Relaxed structures: P-1 In4Sn3O12(01-1) on P-3m1 ZrS2(0001)

1 cell of In4Sn3O12(01-1) on 7 of ZrS2(0001), with [100] along [1-100]; the film is strained by +3.1% and +1.7% in the plane and −2.8% along its normal. The learned potential PET-MAD placed the film on the substrate, for up to three pairs of terminations. DFT then relaxed up to 6 Å on each side of the interface, with the rest of the substrate held and the rest of the film rigid, and the same atoms of each slab alone.

The interface (32 In, 96 O, 56 S, 24 Sn and 28 Zr atoms), relaxed in r2SCAN+rVV10:
236
Lattice="0 6.3703 0 -12.8726 -3.1851 0 0 0 57.6" pbc="T T F"
S -11.035 -2.131 6.745
S -9.196 1.054 6.745
S -5.518 1.054 6.745
S -1.84 1.054 6.745
S -7.357 4.239 6.745
S -3.679 4.239 6.745
S -0.001 4.239 6.745
Zr -11.037 -0.012 8.184
Zr -7.359 -0.012 8.184
Zr -3.682 -0.012 8.184
Zr -9.198 3.173 8.184
Zr -5.521 3.173 8.184
Zr -1.843 3.173 8.184
Zr -0.004 6.358 8.184
S -9.195 -1.066 9.618
S -5.517 -1.066 9.618
S -11.034 2.119 9.618
S -7.356 2.119 9.618
S -3.678 2.119 9.618
S 0 2.119 9.618
S -1.839 5.305 9.618
S -11.034 -2.123 12.54
S -9.195 1.062 12.54
S -5.517 1.062 12.54
S -1.839 1.062 12.54
S -7.356 4.247 12.54
S -3.678 4.247 12.54
S 0 4.247 12.54
Zr -11.034 0 13.98
Zr -7.356 0 13.98
Zr -3.678 0 13.98
Zr 0 0 13.98
Zr -9.195 3.185 13.98
Zr -5.517 3.185 13.98
Zr -1.839 3.185 13.98
S -9.195 -1.062 15.421
S -5.517 -1.062 15.421
S -11.034 2.123 15.421
S -7.356 2.123 15.421
S -3.678 2.123 15.421
S 0 2.123 15.421
S -1.839 5.309 15.421
S -11.034 -2.123 18.396
S -9.195 1.062 18.396
S -5.517 1.062 18.396
S -1.839 1.062 18.396
S -7.356 4.247 18.396
S -3.678 4.247 18.396
S 0 4.247 18.396
Zr -11.034 0 19.837
Zr -7.356 0 19.837
Zr -3.678 0 19.837
Zr 0 0 19.837
Zr -9.195 3.185 19.837
Zr -5.517 3.185 19.837
Zr -1.839 3.185 19.837
S -9.195 -1.062 21.278
S -5.517 -1.062 21.278
S -11.034 2.123 21.278
S -7.356 2.123 21.278
S -3.678 2.123 21.278
S 0 2.123 21.278
S -1.839 5.309 21.278
S -12.807 1.029 24.071
S -10.973 -2.068 24.158
S -9.202 1.089 24.21
S -7.411 4.284 24.194
S -2.036 0.971 24.364
S -3.72 4.4 24.358
S -5.397 0.776 24.545
Zr -0.009 0.037 25.416
Zr -5.577 3.079 25.397
Zr -1.832 3.227 25.427
Zr -11.028 0.046 25.634
Zr -7.506 0.024 25.708
Zr -9.229 3.231 25.672
Zr -3.59 -0.056 26.518
S -0.043 2.091 27.007
S -1.43 5.122 27.01
S -5.754 -1.367 27.101
S -11.064 2.212 27.099
S -7.36 2.193 27.098
S -9.316 -1.052 27.231
S -3.71 2.439 27.157
O -3.589 -0.173 28.466
O -5.802 4.369 28.564
O -7.697 0.312 29.407
O -11.562 0.426 29.53
O -0.431 0.088 29.571
O -1.919 3.767 29.6
In -0.348 2.293 29.661
In -3.834 2.788 29.748
Sn -9.586 -0.373 29.92
Sn -11.47 2.428 29.913
In -7.566 2.315 30.03
Sn -2.317 5.708 29.999
In -6.008 -0.64 30.18
O -10.882 -1.991 30.258
O -9.588 1.776 30.342
O -2.568 1.32 30.622
O -5.511 1.706 30.575
O -7.763 4.298 30.552
O -4.154 4.734 30.733
O -0.296 2.436 31.746
O -11.724 2.272 31.923
O -9.389 -0.457 31.982
O -1.885 5.606 32.056
O -6.377 -0.468 32.252
O -7.694 2.258 32.355
In -11.4 -1.738 32.514
Sn -7.905 -1.921 32.609
Sn -1.952 1.288 32.658
Sn -5.799 1.472 32.719
In -9.79 1.514 32.764
In -0.386 4.33 32.92
In -3.89 4.81 32.853
O -3.917 0.663 33.062
O -2.373 3.182 33.286
O -5.446 3.406 33.263
O -9.755 3.625 33.364
O -11.444 0.18 33.707
O -0.213 0.756 33.654
O -7.653 -1.644 34.587
O -6.018 1.02 34.674
O -9.32 1.289 34.912
O -0.776 4.735 34.998
O -3.882 4.908 34.989
O -2.317 1.097 35.238
In -5.852 3.711 35.397
In -2.329 3.323 35.451
Sn -0.398 0.305 35.604
In -9.344 3.398 35.56
Sn -4.262 0.437 35.654
Sn -11.231 0.499 35.694
In -7.713 0.243 35.786
O -11.379 2.638 35.94
O -12.773 -0.89 36.128
O -9.788 -1.008 36.262
O -4.363 2.471 36.332
O -7.443 2.719 36.441
O -5.917 -0.767 36.536
O -2.18 3.548 37.504
O -0.653 0.06 37.599
O -3.734 0.31 37.708
O -11.182 0.6 37.779
O -8.2 0.483 37.912
O -9.59 3.322 38.1
Sn -9.739 -0.908 38.347
In -0.384 2.537 38.256
Sn -3.835 2.343 38.388
Sn -7.701 2.471 38.437
In -11.627 2.565 38.482
In -5.771 -0.544 38.59
In -2.246 5.44 38.643
O -5.781 1.681 38.796
O -4.219 4.242 39.05
O -7.326 4.415 39.04
O -11.652 -1.698 39.13
O -2.077 1.757 39.368
O -0.445 4.425 39.453
O -9.526 -0.602 40.327
O -7.892 2.062 40.414
O -2.65 -0.593 40.738
O -5.755 -0.421 40.73
O -11.194 2.331 40.653
O -4.19 2.138 40.979
In -7.726 -1.618 41.137
In -4.203 4.364 41.191
In -11.218 -1.93 41.3
Sn -2.272 1.347 41.345
Sn -6.136 1.479 41.394
Sn -0.232 4.726 41.434
In -9.587 1.285 41.526
O -0.381 0.495 41.68
O -1.774 3.337 41.868
O -11.662 0.034 42.003
O -6.237 3.512 42.072
O -9.317 3.76 42.181
O -7.791 0.274 42.277
O -4.054 4.589 43.245
O -2.527 1.102 43.34
O -5.608 1.352 43.448
O -0.184 4.827 43.519
O -10.073 1.525 43.653
O -11.464 -2.006 43.841
In -2.258 3.578 43.996
Sn -11.613 0.134 44.088
Sn -5.709 3.385 44.128
In -0.629 0.421 44.223
Sn -9.575 3.513 44.177
In -7.645 0.498 44.331
In -4.12 0.112 44.383
O -7.655 2.723 44.537
O -6.092 -1.086 44.79
O -9.2 -0.913 44.78
O -0.654 2.529 44.871
O -3.951 2.799 45.108
O -2.319 5.466 45.193
O -11.383 0.383 46.061
O -9.762 3.055 46.14
O -0.201 0.148 46.399
O -4.546 0.499 46.461
O -7.63 0.629 46.474
O -6.071 3.209 46.689
In -9.571 -0.579 46.864
In -6.039 -0.947 46.951
In -0.194 2.233 47.017
Sn -4.148 2.439 47.073
Sn -8.006 2.527 47.136
Sn -2.092 5.733 47.199
In -11.458 2.289 47.262
O -2.265 1.522 47.448
O -3.629 4.428 47.648
O -0.544 4.197 47.72
O -8.135 -1.821 47.833
O -11.152 -1.691 47.866
O -9.741 1.277 48.02
O -5.934 -0.778 49.005
O -4.421 2.291 49.048
O -7.549 2.34 49.146
O -1.827 5.872 49.242
O -0.402 2.06 49.569
O -11.908 2.52 49.59
In -2.567 1.436 49.837
Sn -0.534 4.204 49.766
Sn -11.334 -1.832 49.857
Sn -7.539 4.45 49.894
In -4.192 4.557 49.932
In -5.956 1.202 50.113
In -9.488 1.402 50.08
O -9.526 3.659 50.403
O -11.183 0.106 50.49
O -2.337 3.528 50.517
O -7.918 0.018 50.597
O -4.118 0.232 50.757
O -5.98 3.595 50.871

The strained slab of P-1 In4Sn3O12(01-1) alone (32 In, 96 O and 24 Sn atoms), relaxed in r2SCAN+rVV10:
152
Lattice="0 6.3703 0 -12.8726 -3.1851 0 0 0 35.84" pbc="T T F"
O -3.976 0.22 6.932
O -5.851 3.588 7.058
O -2.086 3.817 7.21
O -7.606 0.281 7.304
O -11.754 0.573 7.311
O -0.453 0.188 7.428
In -0.515 2.442 7.731
In -4.017 2.637 7.714
In -5.758 -0.742 7.887
Sn -11.513 2.471 7.944
Sn -2.43 5.753 7.926
In -7.394 2.373 7.983
Sn -9.382 -0.414 8.066
O -10.903 -1.876 8.183
O -9.575 1.727 8.206
O -8.13 4.3 8.58
O -2.438 1.502 8.684
O -5.536 1.528 8.767
O -4.036 4.61 8.818
O -0.222 2.547 9.787
O -11.682 2.341 9.934
O -1.821 5.649 9.969
O -9.405 -0.377 10.098
O -6.351 -0.6 10.167
O -7.702 2.288 10.361
In -11.384 -1.655 10.549
Sn -7.865 -1.926 10.62
Sn -1.96 1.296 10.679
Sn -5.818 1.376 10.738
In -9.776 1.587 10.8
In -0.393 4.4 10.942
In -3.924 4.767 10.866
O -3.894 0.616 11.125
O -2.343 3.195 11.333
O -5.431 3.324 11.34
O -9.765 3.672 11.41
O -11.457 0.25 11.747
O -0.207 0.769 11.67
O -7.649 -1.642 12.615
O -6.014 1.022 12.702
O -9.316 1.291 12.94
O -0.773 4.737 13.026
O -3.878 4.91 13.018
O -2.313 1.098 13.266
In -5.848 3.712 13.425
In -2.325 3.324 13.479
Sn -0.394 0.307 13.632
In -9.34 3.4 13.588
Sn -4.258 0.438 13.682
Sn -11.227 0.501 13.722
In -7.71 0.245 13.814
O -11.376 2.64 13.968
O -12.769 -0.888 14.156
O -9.784 -1.007 14.29
O -4.359 2.472 14.36
O -7.439 2.72 14.469
O -5.913 -0.766 14.564
O -2.176 3.549 15.532
O -0.649 0.062 15.627
O -3.73 0.312 15.736
O -11.178 0.602 15.807
O -8.196 0.485 15.94
O -9.586 3.324 16.128
In -0.38 2.538 16.284
Sn -9.735 -0.906 16.375
Sn -3.831 2.345 16.416
Sn -7.697 2.473 16.465
In -11.623 2.566 16.51
In -5.767 -0.542 16.619
In -2.242 5.442 16.671
O -5.777 1.683 16.824
O -4.215 4.244 17.078
O -7.322 4.417 17.068
O -11.648 -1.696 17.158
O -2.073 1.759 17.396
O -0.441 4.426 17.481
O -9.523 -0.6 18.355
O -7.888 2.064 18.442
O -11.19 2.333 18.681
O -2.647 -0.592 18.766
O -5.752 -0.419 18.758
O -4.186 2.14 19.007
In -7.722 -1.616 19.165
In -4.199 4.366 19.219
In -11.214 -1.928 19.328
Sn -2.268 1.348 19.373
Sn -6.132 1.48 19.422
Sn -0.228 4.728 19.463
In -9.583 1.287 19.554
O -0.377 0.497 19.708
O -1.77 3.339 19.896
O -11.658 0.035 20.031
O -6.233 3.514 20.1
O -9.313 3.762 20.209
O -7.787 0.276 20.305
O -4.05 4.591 21.273
O -2.523 1.104 21.368
O -5.604 1.354 21.476
O -0.18 4.829 21.547
O -10.07 1.526 21.681
O -11.46 -2.005 21.869
In -2.254 3.58 22.024
Sn -11.609 0.135 22.116
Sn -5.705 3.386 22.156
Sn -9.571 3.514 22.206
In -0.625 0.423 22.251
In -4.116 0.114 22.412
In -7.641 0.5 22.359
O -7.651 2.725 22.565
O -6.089 -1.085 22.819
O -9.196 -0.912 22.808
O -0.65 2.531 22.899
O -3.947 2.801 23.136
O -2.315 5.468 23.221
O -11.379 0.384 24.089
O -9.758 3.057 24.168
O -0.197 0.149 24.427
O -4.542 0.501 24.489
O -7.626 0.631 24.503
O -6.067 3.21 24.717
In -9.567 -0.578 24.892
In -6.035 -0.946 24.979
In -0.19 2.235 25.046
Sn -4.144 2.441 25.101
Sn -8.002 2.529 25.164
Sn -2.088 5.735 25.227
In -11.454 2.29 25.29
O -2.261 1.524 25.476
O -0.54 4.198 25.748
O -3.625 4.429 25.676
O -8.131 -1.82 25.861
O -11.149 -1.689 25.894
O -9.737 1.279 26.049
O -5.931 -0.777 27.034
O -4.417 2.292 27.076
O -7.545 2.341 27.174
O -1.823 5.874 27.27
O -0.398 2.062 27.597
O -11.904 2.522 27.618
Sn -0.53 4.205 27.794
Sn -11.331 -1.83 27.885
In -2.563 1.437 27.865
Sn -7.535 4.452 27.922
In -4.188 4.559 27.96
In -5.952 1.204 28.141
In -9.484 1.404 28.108
O -9.522 3.661 28.431
O -11.179 0.108 28.519
O -2.333 3.53 28.546
O -7.914 0.019 28.626
O -4.114 0.233 28.785
O -5.976 3.596 28.9

The strained slab of P-1 In4Sn3O12(01-1) alone (32 In, 96 O and 24 Sn atoms), relaxed in r2SCAN+rVV10:
152
Lattice="0 6.3703 0 -12.8726 -3.1851 0 0 0 35.84" pbc="T T F"
O -0.235 6.164 6.888
O -11.405 -0.183 7.089
O -9.341 3.251 7.135
O -7.56 -0.043 7.405
O -1.789 3.14 7.352
O -6.371 3.395 7.355
In -11.262 2.022 7.658
O -3.881 4.58 7.728
Sn -7.856 2.052 7.848
In -9.681 -1.082 7.902
Sn -5.803 -1.073 7.854
In -0.165 1.82 7.891
Sn -1.727 5.108 7.94
In -3.676 2.357 7.973
O -5.184 0.881 8.316
O -2.242 0.65 8.452
O -9.584 1.085 8.658
O -11.331 -2.385 8.869
O -12.857 1.409 8.91
O -5.831 -1.403 9.838
O -7.433 2.216 9.805
O -9.165 -1.29 10.051
O -0.577 2.16 10.136
O -3.752 2.438 10.104
O -2.233 4.88 10.24
In -5.665 1.18 10.496
In -2.133 0.801 10.583
Sn -11.123 -2.076 10.839
In -9.197 0.82 10.76
Sn -0.223 4.074 10.782
Sn -4.143 4.29 10.868
In -7.563 4.088 10.953
O -11.217 0.049 11.153
O -12.667 2.915 11.318
O -9.665 2.795 11.431
O -4.187 -0.041 11.494
O -7.264 0.179 11.598
O -5.752 3.11 11.692
O -2.02 0.999 12.662
O -0.492 3.883 12.757
O -11.022 -1.948 12.937
O -3.574 4.132 12.866
O -8.039 4.305 13.07
O -9.43 0.774 13.258
In -0.224 -0.012 13.414
Sn -3.675 -0.205 13.546
Sn -9.579 2.914 13.505
Sn -7.541 -0.077 13.595
In -11.467 0.016 13.64
In -5.611 3.279 13.748
In -2.086 2.892 13.801
O -5.62 -0.867 13.954
O -4.058 1.694 14.208
O -7.166 1.867 14.198
O -11.492 2.124 14.288
O -1.917 5.58 14.526
O -0.284 1.876 14.611
O -9.366 3.22 15.485
O -7.732 -0.486 15.572
O -11.034 -0.217 15.811
O -2.49 3.229 15.896
O -5.595 3.401 15.888
O -4.03 -0.41 16.137
In -4.043 1.816 16.349
In -7.566 2.204 16.295
In -11.057 1.892 16.458
Sn -2.112 5.169 16.503
Sn -5.976 -1.07 16.552
Sn -0.072 2.178 16.593
In -9.427 -1.263 16.684
O -0.221 4.317 16.838
O -1.614 0.789 17.026
O -11.502 -2.515 17.161
O -6.077 0.964 17.23
O -9.156 1.212 17.339
O -7.631 4.096 17.435
O -3.894 2.041 18.403
O -2.366 4.924 18.498
O -5.447 -1.196 18.606
O -0.023 2.279 18.677
O -9.913 -1.023 18.811
O -11.304 1.816 18.999
Sn -11.453 -2.414 19.246
In -2.097 1.03 19.154
Sn -5.548 0.837 19.286
Sn -9.415 0.965 19.335
In -0.468 4.243 19.381
In -3.96 3.934 19.542
In -7.484 4.32 19.489
O -7.494 0.175 19.695
O -5.932 2.736 19.948
O -9.04 2.909 19.938
O -0.493 -0.019 20.029
O -3.791 0.251 20.266
O -2.158 2.918 20.351
O -11.24 -2.108 21.226
O -9.606 0.556 21.312
O -0.035 4.01 21.551
O -4.364 4.271 21.636
O -7.469 4.443 21.628
O -5.904 0.632 21.877
In -9.44 3.246 22.035
In -5.917 2.858 22.09
Sn -3.986 -0.16 22.243
In -0.059 6.119 22.199
Sn -7.85 -0.028 22.293
Sn -1.946 3.22 22.333
In -11.301 -0.221 22.424
O -2.094 5.359 22.579
O -3.488 1.831 22.766
O -0.503 1.712 22.901
O -7.951 2.006 22.971
O -11.03 2.254 23.079
O -9.505 -1.232 23.175
O -5.769 3.029 24.143
O -4.256 -0.414 24.24
O -7.339 -0.192 24.348
O -1.869 3.337 24.409
O -11.722 0.029 24.52
O -0.308 6.075 24.681
In -3.955 2.053 24.886
Sn -0.396 1.834 25
Sn -7.381 1.85 24.97
Sn -11.296 2.054 25.059
In -2.327 5.31 25.085
In -5.857 -1.404 25.347
In -9.397 -1.031 25.26
O -9.287 1.247 25.593
O -10.957 -2.391 25.704
O -7.762 3.705 25.735
O -2.356 1.049 25.787
O -5.688 1.172 25.996
O -4.091 3.93 26.035
O -11.533 1.547 26.939
O -0.197 2.144 26.976
O -1.951 5.054 27.194
O -9.282 -0.887 27.392
O -6.329 -1.112 27.523
In -1.851 0.847 27.946
Sn -9.796 1.025 27.925
In -7.827 3.77 27.875
In -11.356 -2.058 27.956
Sn -5.72 0.846 27.987
Sn -3.688 4.092 28.006
O -7.651 1.55 28.109
In -0.267 4.107 28.183
O -3.962 -0.17 28.445
O -5.205 2.773 28.497
O -9.727 3.003 28.501
O -2.198 2.884 28.709
O -0.122 6.318 28.752
O -11.294 -0.039 28.955
